Relaxed surfaces of Pt15AlSn4 (P4/mmm)

Miller indices refer to the conventional cell with roughly a = 4.0 Å, c = 20.0 Å. A slab's termination, or an adsorbate's site, needn't be the most stable one. Unless it was free, the lattice is the bulk crystal's, which may come from another functional.

A (115) slab with H added as an adsorbate (Al4HPt60Sn16), relaxed in r2SCAN with the first 40 atoms held:
81
Lattice="5.6516 0 0 2.8258 24.5053 0 0 0 21.3594" pbc="T T F"
Sn 2.826 3.206 5.814
Sn 5.652 8.149 5.762
Sn 2.826 13.073 5.767
Sn 5.652 18.017 5.845
Pt 1.375 0.708 6.032
Pt 4.277 0.708 6.032
Pt 5.652 3.21 6.001
Pt 1.425 5.699 5.989
Pt 4.227 5.699 5.989
Pt 2.826 8.149 5.973
Pt 1.402 10.625 5.973
Pt 4.25 10.625 5.973
Pt 5.652 13.073 5.962
Pt 4.228 15.549 5.983
Pt 7.076 15.549 5.983
Pt 2.826 18.021 6.053
Pt 4.245 20.549 6.11
Pt 7.059 20.549 6.11
Pt 5.652 22.853 6.082
Al 2.826 22.879 6.152
Sn 2.826 6.535 8.225
Sn 5.652 11.449 8.209
Sn 2.826 16.369 8.223
Pt 2.826 1.608 8.299
Sn 5.652 1.61 8.251
Pt 1.413 4.07 8.288
Pt 4.238 4.07 8.288
Pt 5.652 6.532 8.292
Pt 1.41 8.985 8.272
Pt 4.241 8.985 8.272
Pt 2.826 11.446 8.281
Pt 4.239 13.907 8.267
Pt 7.064 13.907 8.267
Pt 5.652 16.404 8.276
Pt 4.244 18.889 8.327
Pt 7.059 18.889 8.327
Pt 2.826 21.231 8.334
Al 5.652 21.247 8.254
Pt 4.249 23.604 8.305
Pt 7.054 23.604 8.305
Pt 5.673 19.614 10.529
Pt 4.222 21.944 10.533
Pt 7.061 21.976 10.529
Pt 1.403 2.448 10.592
Pt 4.229 2.427 10.594
Pt 2.836 4.899 10.58
Pt 1.4 7.348 10.584
Pt 4.231 7.373 10.586
Sn 2.826 9.818 10.625
Pt 5.668 9.819 10.566
Pt 4.234 12.269 10.571
Pt 7.045 12.317 10.578
Sn 5.661 14.745 10.627
Pt 2.873 14.757 10.572
Pt 7.04 17.197 10.564
Pt 4.2 17.275 10.556
Al 2.81 19.604 10.597
Pt 2.836 24.447 10.583
Sn 5.648 24.483 10.638
Sn 5.649 4.896 10.653
Al 5.686 17.996 12.706
Pt 4.244 20.255 12.743
Pt 2.759 18 12.772
Pt 7.082 20.346 12.754
Pt 5.604 22.827 12.802
Pt 1.43 0.816 12.881
Pt 4.237 0.763 12.879
Pt 5.615 3.268 12.899
Pt 1.412 5.687 12.889
Pt 4.255 5.738 12.889
Pt 2.784 8.194 12.881
Pt 4.248 10.595 12.867
Pt 1.433 10.662 12.863
Pt 5.577 13.129 12.927
Pt 7.124 15.55 12.9
Pt 4.348 15.737 12.883
Sn 2.809 13.08 12.995
Sn 2.812 22.829 13.018
Sn 2.817 3.259 13.088
Sn 5.641 8.171 13.085
H 5.668 14.77 13.824

A (115) slab with H added as an adsorbate (Al4HPt60Sn16), relaxed in r2SCAN with the first 40 atoms held:
81
Lattice="5.6516 0 0 2.8258 24.5053 0 0 0 21.3594" pbc="T T F"
Sn 2.826 3.206 5.814
Sn 5.652 8.149 5.762
Sn 2.826 13.073 5.767
Sn 5.652 18.017 5.845
Pt 1.375 0.708 6.032
Pt 4.277 0.708 6.032
Pt 5.652 3.21 6.001
Pt 1.425 5.699 5.989
Pt 4.227 5.699 5.989
Pt 2.826 8.149 5.973
Pt 1.402 10.625 5.973
Pt 4.25 10.625 5.973
Pt 5.652 13.073 5.962
Pt 4.228 15.549 5.983
Pt 7.076 15.549 5.983
Pt 2.826 18.021 6.053
Pt 4.245 20.549 6.11
Pt 7.059 20.549 6.11
Pt 5.652 22.853 6.082
Al 2.826 22.879 6.152
Sn 2.826 6.535 8.225
Sn 5.652 11.449 8.209
Sn 2.826 16.369 8.223
Pt 2.826 1.608 8.299
Sn 5.652 1.61 8.251
Pt 1.413 4.07 8.288
Pt 4.238 4.07 8.288
Pt 5.652 6.532 8.292
Pt 1.41 8.985 8.272
Pt 4.241 8.985 8.272
Pt 2.826 11.446 8.281
Pt 4.239 13.907 8.267
Pt 7.064 13.907 8.267
Pt 5.652 16.404 8.276
Pt 4.244 18.889 8.327
Pt 7.059 18.889 8.327
Pt 2.826 21.231 8.334
Al 5.652 21.247 8.254
Pt 4.249 23.604 8.305
Pt 7.054 23.604 8.305
Pt 5.682 19.632 10.532
Pt 4.236 21.954 10.534
Pt 7.079 21.963 10.536
Pt 1.42 2.439 10.593
Pt 4.242 2.445 10.592
Pt 2.821 4.905 10.579
Pt 1.411 7.373 10.587
Pt 4.242 7.36 10.585
Sn 2.819 9.822 10.634
Pt 5.636 9.821 10.569
Pt 4.234 12.301 10.573
Pt 7.058 12.273 10.563
Pt 2.791 14.747 10.566
Sn 5.639 14.761 10.603
Pt 4.231 17.253 10.557
Pt 7.099 17.279 10.556
Al 2.842 19.604 10.64
Pt 2.83 24.454 10.58
Sn 5.655 24.48 10.631
Sn 5.651 4.901 10.65
Al 5.601 17.957 12.677
Pt 5.675 13.153 12.85
Pt 4.198 15.593 12.826
Pt 6.954 15.701 12.826
Pt 2.883 18.021 12.843
Pt 4.323 20.309 12.773
Pt 7.162 20.36 12.808
Pt 5.662 22.835 12.805
Pt 1.436 0.8 12.877
Pt 4.239 0.797 12.873
Pt 5.662 3.277 12.894
Pt 1.401 5.731 12.885
Pt 4.248 5.718 12.886
Pt 2.838 8.206 12.881
Pt 1.406 10.641 12.869
Pt 4.211 10.673 12.866
Sn 2.817 13.135 13.039
Sn 2.839 22.862 13.021
Sn 2.832 3.276 13.086
Sn 5.651 8.2 13.088
H 2.254 19.254 13.967

A (115) slab with H added as an adsorbate (Al4HPt60Sn16), relaxed in r2SCAN with the first 40 atoms held:
81
Lattice="5.6516 0 0 2.8258 24.5053 0 0 0 21.3594" pbc="T T F"
Sn 2.826 3.206 5.814
Sn 5.652 8.149 5.762
Sn 2.826 13.073 5.767
Sn 5.652 18.017 5.845
Pt 1.375 0.708 6.032
Pt 4.277 0.708 6.032
Pt 5.652 3.21 6.001
Pt 1.425 5.699 5.989
Pt 4.227 5.699 5.989
Pt 2.826 8.149 5.973
Pt 1.402 10.625 5.973
Pt 4.25 10.625 5.973
Pt 5.652 13.073 5.962
Pt 4.228 15.549 5.983
Pt 7.076 15.549 5.983
Pt 2.826 18.021 6.053
Pt 4.245 20.549 6.11
Pt 7.059 20.549 6.11
Pt 5.652 22.853 6.082
Al 2.826 22.879 6.152
Sn 2.826 6.535 8.225
Sn 5.652 11.449 8.209
Sn 2.826 16.369 8.223
Pt 2.826 1.608 8.299
Sn 5.652 1.61 8.251
Pt 1.413 4.07 8.288
Pt 4.238 4.07 8.288
Pt 5.652 6.532 8.292
Pt 1.41 8.985 8.272
Pt 4.241 8.985 8.272
Pt 2.826 11.446 8.281
Pt 4.239 13.907 8.267
Pt 7.064 13.907 8.267
Pt 5.652 16.404 8.276
Pt 4.244 18.889 8.327
Pt 7.059 18.889 8.327
Pt 2.826 21.231 8.334
Al 5.652 21.247 8.254
Pt 4.249 23.604 8.305
Pt 7.054 23.604 8.305
Pt 5.698 19.626 10.546
Pt 4.217 21.923 10.542
Pt 7.062 21.977 10.532
Pt 4.223 2.428 10.594
Pt 1.402 2.451 10.589
Pt 2.836 4.903 10.58
Pt 1.398 7.351 10.587
Pt 4.228 7.378 10.587
Sn 2.822 9.82 10.637
Pt 5.666 9.819 10.57
Pt 4.228 12.264 10.567
Pt 7.051 12.304 10.573
Pt 2.859 14.744 10.561
Sn 5.655 14.754 10.603
Pt 7.054 17.218 10.552
Pt 4.193 17.309 10.564
Al 2.814 19.606 10.648
Pt 2.842 24.452 10.577
Sn 5.651 24.474 10.633
Sn 5.648 4.899 10.652
Al 5.684 17.977 12.697
Pt 7.093 15.552 12.829
Pt 4.339 15.71 12.813
Pt 2.731 17.998 12.831
Pt 4.276 20.243 12.808
Pt 7.112 20.403 12.824
Pt 5.596 22.826 12.807
Pt 1.436 0.829 12.875
Pt 4.236 0.769 12.872
Pt 5.612 3.274 12.895
Pt 1.407 5.695 12.889
Pt 4.255 5.748 12.888
Pt 2.781 8.201 12.885
Pt 4.242 10.615 12.872
Pt 1.437 10.687 12.871
Pt 5.588 13.143 12.856
Sn 2.815 13.129 13.045
Sn 2.822 22.875 13.009
Sn 2.814 3.275 13.088
Sn 5.639 8.195 13.088
H 2.827 19.549 13.833

A (115) slab with H added as an adsorbate (Al4HPt60Sn16), relaxed in r2SCAN with the first 40 atoms held:
81
Lattice="5.6516 0 0 2.8258 24.5053 0 0 0 21.3594" pbc="T T F"
Sn 2.826 3.206 5.814
Sn 5.652 8.149 5.762
Sn 2.826 13.073 5.767
Sn 5.652 18.017 5.845
Pt 1.375 0.708 6.032
Pt 4.277 0.708 6.032
Pt 5.652 3.21 6.001
Pt 1.425 5.699 5.989
Pt 4.227 5.699 5.989
Pt 2.826 8.149 5.973
Pt 1.402 10.625 5.973
Pt 4.25 10.625 5.973
Pt 5.652 13.073 5.962
Pt 4.228 15.549 5.983
Pt 7.076 15.549 5.983
Pt 2.826 18.021 6.053
Pt 4.245 20.549 6.11
Pt 7.059 20.549 6.11
Pt 5.652 22.853 6.082
Al 2.826 22.879 6.152
Sn 2.826 6.535 8.225
Sn 5.652 11.449 8.209
Sn 2.826 16.369 8.223
Pt 2.826 1.608 8.299
Sn 5.652 1.61 8.251
Pt 1.413 4.07 8.288
Pt 4.238 4.07 8.288
Pt 5.652 6.532 8.292
Pt 1.41 8.985 8.272
Pt 4.241 8.985 8.272
Pt 2.826 11.446 8.281
Pt 4.239 13.907 8.267
Pt 7.064 13.907 8.267
Pt 5.652 16.404 8.276
Pt 4.244 18.889 8.327
Pt 7.059 18.889 8.327
Pt 2.826 21.231 8.334
Al 5.652 21.247 8.254
Pt 4.249 23.604 8.305
Pt 7.054 23.604 8.305
Pt 4.204 17.296 10.55
Pt 5.675 19.629 10.527
Pt 4.227 21.956 10.533
Pt 7.065 21.984 10.531
Pt 4.232 2.438 10.592
Pt 1.406 2.451 10.592
Pt 2.83 4.907 10.578
Sn 5.648 4.905 10.65
Pt 1.402 7.365 10.584
Pt 4.234 7.38 10.585
Sn 2.824 9.833 10.62
Pt 5.663 9.838 10.562
Pt 4.245 12.293 10.582
Pt 7.043 12.338 10.598
Pt 2.882 14.76 10.561
Sn 5.67 14.754 10.61
Pt 7.047 17.219 10.563
Al 2.814 19.62 10.599
Pt 2.833 24.455 10.583
Sn 5.649 24.492 10.638
Al 5.697 18.013 12.707
Pt 4.241 20.275 12.746
Pt 7.156 15.556 12.842
Pt 4.396 15.764 12.822
Pt 2.77 18.009 12.774
Pt 7.082 20.35 12.757
Pt 5.619 22.839 12.804
Pt 1.423 0.816 12.883
Pt 4.231 0.783 12.88
Pt 5.627 3.278 12.897
Pt 1.404 5.704 12.887
Pt 4.247 5.732 12.887
Pt 2.798 8.193 12.882
Pt 1.423 10.645 12.86
Pt 4.237 10.604 12.864
Sn 2.803 13.07 12.995
Pt 5.582 13.154 12.973
Sn 2.818 22.841 13.019
Sn 2.818 3.265 13.088
Sn 5.642 8.171 13.088
H 5.545 13.764 14.424

A (115) slab with OH added as an adsorbate (Al4HOPt60Sn16), relaxed in r2SCAN with the first 40 atoms held:
82
Lattice="5.6516 0 0 2.8258 24.5053 0 0 0 21.3594" pbc="T T F"
Sn 2.826 3.206 5.814
Sn 5.652 8.149 5.762
Sn 2.826 13.073 5.767
Sn 5.652 18.017 5.845
Pt 1.375 0.708 6.032
Pt 4.277 0.708 6.032
Pt 5.652 3.21 6.001
Pt 1.425 5.699 5.989
Pt 4.227 5.699 5.989
Pt 2.826 8.149 5.973
Pt 1.402 10.625 5.973
Pt 4.25 10.625 5.973
Pt 5.652 13.073 5.962
Pt 4.228 15.549 5.983
Pt 7.076 15.549 5.983
Pt 2.826 18.021 6.053
Pt 4.245 20.549 6.11
Pt 7.059 20.549 6.11
Pt 5.652 22.853 6.082
Al 2.826 22.879 6.152
Sn 2.826 6.535 8.225
Sn 5.652 11.449 8.209
Sn 2.826 16.369 8.223
Pt 2.826 1.608 8.299
Sn 5.652 1.61 8.251
Pt 1.413 4.07 8.288
Pt 4.238 4.07 8.288
Pt 5.652 6.532 8.292
Pt 1.41 8.985 8.272
Pt 4.241 8.985 8.272
Pt 2.826 11.446 8.281
Pt 4.239 13.907 8.267
Pt 7.064 13.907 8.267
Pt 5.652 16.404 8.276
Pt 4.244 18.889 8.327
Pt 7.059 18.889 8.327
Pt 2.826 21.231 8.334
Al 5.652 21.247 8.254
Pt 4.249 23.604 8.305
Pt 7.054 23.604 8.305
Pt 2.771 14.759 10.511
Pt 7.056 21.941 10.506
Pt 4.237 22.009 10.506
Pt 1.419 2.441 10.592
Pt 4.246 2.461 10.587
Pt 2.817 4.907 10.582
Pt 1.416 7.37 10.585
Pt 4.246 7.352 10.585
Sn 2.821 9.814 10.634
Pt 5.635 9.811 10.568
Pt 1.415 12.261 10.571
Pt 4.234 12.29 10.579
Sn 5.615 14.734 10.592
Pt 4.296 17.191 10.636
Pt 7.125 17.326 10.575
Al 2.829 19.604 10.601
Pt 5.558 19.606 10.576
Sn 5.651 24.501 10.636
Pt 8.457 24.456 10.598
Sn 5.653 4.903 10.651
Pt 6.982 20.338 12.728
Pt 4.073 20.547 12.725
Pt 4.077 15.418 12.826
Pt 6.88 15.611 12.788
Pt 2.778 17.985 12.782
Al 5.822 17.96 12.817
Pt 5.706 22.872 12.806
Pt 1.412 0.807 12.89
Pt 4.198 0.871 12.896
Pt 5.673 3.288 12.904
Pt 1.395 5.74 12.896
Pt 4.244 5.705 12.896
Pt 2.85 8.186 12.888
Pt 1.401 10.583 12.882
Pt 4.22 10.638 12.88
Pt 5.684 13.098 12.868
Sn 2.821 3.302 13.101
Sn 5.65 8.172 13.099
Sn 2.798 13.024 13.064
Sn 2.807 22.96 13.055
O 4.663 18.287 14.165
H 4.586 17.659 14.893

A (115) slab with OH added as an adsorbate (Al4HOPt60Sn16), relaxed in r2SCAN with the first 40 atoms held:
82
Lattice="5.6516 0 0 2.8258 24.5053 0 0 0 21.3594" pbc="T T F"
Sn 2.826 3.206 5.814
Sn 5.652 8.149 5.762
Sn 2.826 13.073 5.767
Sn 5.652 18.017 5.845
Pt 1.375 0.708 6.032
Pt 4.277 0.708 6.032
Pt 5.652 3.21 6.001
Pt 1.425 5.699 5.989
Pt 4.227 5.699 5.989
Pt 2.826 8.149 5.973
Pt 1.402 10.625 5.973
Pt 4.25 10.625 5.973
Pt 5.652 13.073 5.962
Pt 4.228 15.549 5.983
Pt 7.076 15.549 5.983
Pt 2.826 18.021 6.053
Pt 4.245 20.549 6.11
Pt 7.059 20.549 6.11
Pt 5.652 22.853 6.082
Al 2.826 22.879 6.152
Sn 2.826 6.535 8.225
Sn 5.652 11.449 8.209
Sn 2.826 16.369 8.223
Pt 2.826 1.608 8.299
Sn 5.652 1.61 8.251
Pt 1.413 4.07 8.288
Pt 4.238 4.07 8.288
Pt 5.652 6.532 8.292
Pt 1.41 8.985 8.272
Pt 4.241 8.985 8.272
Pt 2.826 11.446 8.281
Pt 4.239 13.907 8.267
Pt 7.064 13.907 8.267
Pt 5.652 16.404 8.276
Pt 4.244 18.889 8.327
Pt 7.059 18.889 8.327
Pt 2.826 21.231 8.334
Al 5.652 21.247 8.254
Pt 4.249 23.604 8.305
Pt 7.054 23.604 8.305
Pt 2.826 14.736 10.541
Pt 4.244 21.969 10.506
Pt 7.06 21.969 10.506
Sn 2.826 0.018 10.628
Pt 1.409 2.464 10.587
Pt 4.243 2.464 10.587
Pt 2.826 4.918 10.586
Pt 1.413 7.376 10.584
Pt 4.239 7.376 10.584
Sn 2.826 9.828 10.638
Pt 5.652 9.82 10.577
Pt 4.241 12.281 10.569
Pt 7.062 12.281 10.569
Sn 5.652 14.746 10.603
Pt 4.238 17.238 10.551
Pt 7.066 17.238 10.551
Al 2.826 19.649 10.584
Pt 5.652 19.586 10.595
Pt 2.826 24.45 10.612
Sn 5.652 4.921 10.652
Pt 2.826 18.12 12.677
Pt 4.222 20.5 12.732
Pt 7.081 20.5 12.732
Pt 4.248 15.621 12.818
Pt 7.055 15.621 12.818
Al 5.652 17.808 12.814
Pt 5.652 22.938 12.796
Pt 1.426 0.875 12.891
Pt 4.226 0.875 12.891
Pt 5.652 3.328 12.902
Pt 1.403 5.762 12.896
Pt 4.248 5.762 12.896
Pt 2.826 8.235 12.888
Pt 1.417 10.665 12.887
Pt 4.235 10.665 12.887
Pt 5.652 13.162 12.863
Sn 2.826 13.099 13.036
Sn 2.826 3.328 13.096
Sn 5.652 8.212 13.097
Sn 2.826 22.952 13.061
O 5.652 18.785 14.287
H 5.652 18.405 15.172
